Relaxed structures: Fm-3m SrF2(111) on P63/mmc MoS2(0001)

4 cells of SrF2(111) on 7 of MoS2(0001), with [01-1] along [5-4-10]; the film is strained by +2.9% and +2.9% in the plane and −2.4% along its normal. The learned potential PET-MAD placed the film on the substrate, for up to three pairs of terminations. DFT then relaxed up to 6 Å on each side of the interface, with the rest of the substrate held and the rest of the film rigid, and the same atoms of each slab alone.

The interface (48 F, 28 Mo, 56 S and 24 Sr atoms), relaxed in r2SCAN+rVV10:
156
Lattice="-1.5874 8.2483 0 -6.3495 -5.4989 0 0 0 56" pbc="T T F"
S -6.351 -1.832 6.957
S -3.176 -1.832 6.957
S -4.763 0.918 6.957
S -1.589 0.918 6.957
S -6.351 3.667 6.957
S -3.176 3.667 6.957
S -1.589 6.417 6.957
Mo -6.352 -3.666 8.513
Mo -4.764 -0.916 8.513
Mo -1.59 -0.916 8.513
Mo -6.352 1.833 8.513
Mo -3.177 1.833 8.513
Mo -4.764 4.583 8.513
Mo -1.59 4.583 8.513
S -6.352 -1.831 10.069
S -3.177 -1.831 10.069
S -4.764 0.918 10.069
S -1.589 0.918 10.069
S -6.352 3.668 10.069
S -3.177 3.668 10.069
S -1.589 6.417 10.069
S -6.349 -3.666 13.118
S -4.762 -0.916 13.118
S -1.587 -0.916 13.118
S -6.349 1.833 13.118
S -3.175 1.833 13.118
S -4.762 4.582 13.118
S -1.587 4.582 13.118
Mo -6.349 -1.833 14.674
Mo -3.175 -1.833 14.674
Mo -4.762 0.916 14.674
Mo -1.587 0.916 14.674
Mo -6.349 3.666 14.674
Mo -3.175 3.666 14.674
Mo -1.587 6.415 14.674
S -6.349 -3.666 16.23
S -4.762 -0.916 16.23
S -1.587 -0.916 16.23
S -6.349 1.833 16.23
S -3.175 1.833 16.23
S -4.762 4.582 16.23
S -1.587 4.582 16.23
S -6.349 -1.833 19.32
S -3.175 -1.833 19.32
S -4.762 0.916 19.32
S -1.587 0.916 19.32
S -6.349 3.666 19.32
S -3.175 3.666 19.32
S -1.587 6.415 19.32
Mo -6.349 -3.666 20.875
Mo -4.762 -0.916 20.875
Mo -1.587 -0.916 20.875
Mo -6.349 1.833 20.875
Mo -3.175 1.833 20.875
Mo -4.762 4.582 20.875
Mo -1.587 4.582 20.875
S -6.349 -1.833 22.431
S -3.175 -1.833 22.431
S -4.762 0.916 22.431
S -1.587 0.916 22.431
S -6.349 3.666 22.431
S -3.175 3.666 22.431
S -1.587 6.415 22.431
S -6.346 -3.669 25.498
S -4.752 -0.923 25.513
S -1.578 -0.925 25.505
S -6.336 1.826 25.497
S -3.168 1.832 25.511
S -4.747 4.584 25.508
S -1.577 4.573 25.513
Mo -6.342 3.663 27.046
Mo -6.34 -1.843 27.066
Mo -3.164 -1.836 27.067
Mo -4.753 0.912 27.063
Mo -1.579 0.906 27.057
Mo -3.167 3.662 27.073
Mo -1.572 6.411 27.057
S -6.345 -3.685 28.604
S -4.755 -0.921 28.627
S -1.563 -0.926 28.614
S -6.337 1.844 28.601
S -3.164 1.827 28.623
S -4.765 4.579 28.617
S -1.574 4.58 28.624
F -2.688 -0.219 31.337
F -5.832 -2.96 31.399
F -6.659 1.115 31.41
F -3.452 3.883 31.361
Sr -3.463 -2.521 32.081
Sr -0.297 0.226 32.089
Sr -4.259 1.597 32.083
Sr -1.087 4.346 32.094
F -5.847 3.431 32.85
F -5.04 -0.688 32.869
F -1.878 2.046 32.862
F -2.689 6.192 32.861
F -3.466 -2.529 34.52
F -0.29 0.224 34.519
F -4.258 1.603 34.521
F -1.088 4.349 34.526
Sr -5.053 -0.692 35.31
Sr -1.879 2.057 35.312
Sr -5.846 3.432 35.306
Sr -2.674 6.181 35.311
F -5.847 -2.983 36.084
F -2.672 -0.234 36.084
F -6.641 1.141 36.084
F -3.466 3.89 36.084
F -5.054 -0.693 37.775
F -1.879 2.057 37.775
F -5.848 3.432 37.775
F -2.673 6.181 37.775
Sr -5.847 -2.983 38.556
Sr -2.672 -0.233 38.556
Sr -6.641 1.141 38.556
Sr -3.466 3.891 38.556
F -3.466 -2.525 39.337
F -0.291 0.224 39.337
F -4.26 1.599 39.337
F -1.085 4.349 39.337
F -5.848 -2.984 41.028
F -2.673 -0.234 41.028
F -6.642 1.14 41.028
F -3.467 3.89 41.028
Sr -3.466 -2.525 41.809
Sr -0.291 0.225 41.809
Sr -4.26 1.6 41.809
Sr -1.085 4.349 41.809
F -5.053 -0.692 42.59
F -1.879 2.057 42.59
F -5.847 3.432 42.59
F -2.672 6.181 42.59
F -3.467 -2.525 44.281
F -0.292 0.224 44.281
F -4.261 1.599 44.281
F -1.086 4.348 44.281
Sr -5.056 -0.696 45.063
Sr -1.881 2.053 45.063
Sr -5.85 3.428 45.063
Sr -2.675 6.178 45.063
F -5.848 -2.982 45.85
F -2.673 -0.232 45.85
F -6.642 1.142 45.85
F -3.467 3.892 45.85
F -5.054 -0.69 47.513
F -1.879 2.059 47.513
F -5.847 3.434 47.513
F -2.673 6.183 47.513
Sr -5.846 -2.983 48.297
Sr -2.671 -0.233 48.297
Sr -6.639 1.141 48.297
Sr -3.465 3.891 48.297
F -3.468 -2.521 49.046
F -0.293 0.229 49.046
F -4.261 1.604 49.046
F -1.087 4.353 49.046

The strained slab of Fm-3m SrF2(111) alone (48 F and 24 Sr atoms), relaxed in r2SCAN+rVV10:
72
Lattice="-1.5874 8.2483 0 -6.3495 -5.4989 0 0 0 32" pbc="T T F"
F -5.847 -2.982 7.137
F -2.669 -0.23 7.135
F -6.637 1.141 7.138
F -3.465 3.891 7.138
Sr -3.467 -2.525 7.888
Sr -0.292 0.223 7.885
Sr -4.259 1.599 7.887
Sr -1.085 4.347 7.886
F -5.048 -0.698 8.671
F -1.878 2.057 8.672
F -5.845 3.43 8.673
F -2.674 6.181 8.673
F -3.464 -2.526 10.334
F -0.289 0.223 10.331
F -4.26 1.597 10.333
F -1.083 4.349 10.331
Sr -5.052 -0.695 11.121
Sr -1.877 2.054 11.121
Sr -5.847 3.427 11.122
Sr -2.672 6.177 11.122
F -5.847 -2.986 11.903
F -2.672 -0.237 11.903
F -6.64 1.138 11.903
F -3.466 3.888 11.903
F -5.054 -0.695 13.594
F -1.879 2.054 13.594
F -5.848 3.429 13.594
F -2.673 6.178 13.594
Sr -5.847 -2.986 14.375
Sr -2.672 -0.236 14.375
Sr -6.64 1.139 14.375
Sr -3.466 3.888 14.375
F -3.466 -2.528 15.156
F -0.291 0.222 15.156
F -4.259 1.596 15.156
F -1.085 4.346 15.156
F -5.848 -2.986 16.847
F -2.673 -0.237 16.847
F -6.641 1.138 16.847
F -3.466 3.887 16.847
Sr -3.466 -2.527 17.628
Sr -0.291 0.222 17.628
Sr -4.259 1.597 17.628
Sr -1.085 4.346 17.628
F -5.053 -0.695 18.409
F -1.878 2.055 18.409
F -5.847 3.429 18.409
F -2.672 6.179 18.409
F -3.466 -2.528 20.1
F -0.292 0.221 20.1
F -4.26 1.596 20.1
F -1.085 4.345 20.1
Sr -5.056 -0.699 20.882
Sr -1.881 2.051 20.882
Sr -5.849 3.425 20.882
Sr -2.674 6.175 20.882
F -5.848 -2.985 21.669
F -2.673 -0.235 21.669
F -6.641 1.139 21.669
F -3.467 3.889 21.669
F -5.053 -0.693 23.332
F -1.879 2.056 23.332
F -5.847 3.431 23.332
F -2.672 6.181 23.332
Sr -5.845 -2.986 24.116
Sr -2.671 -0.236 24.116
Sr -6.639 1.138 24.116
Sr -3.464 3.888 24.116
F -3.467 -2.523 24.865
F -0.293 0.226 24.865
F -4.261 1.601 24.865
F -1.086 4.35 24.865
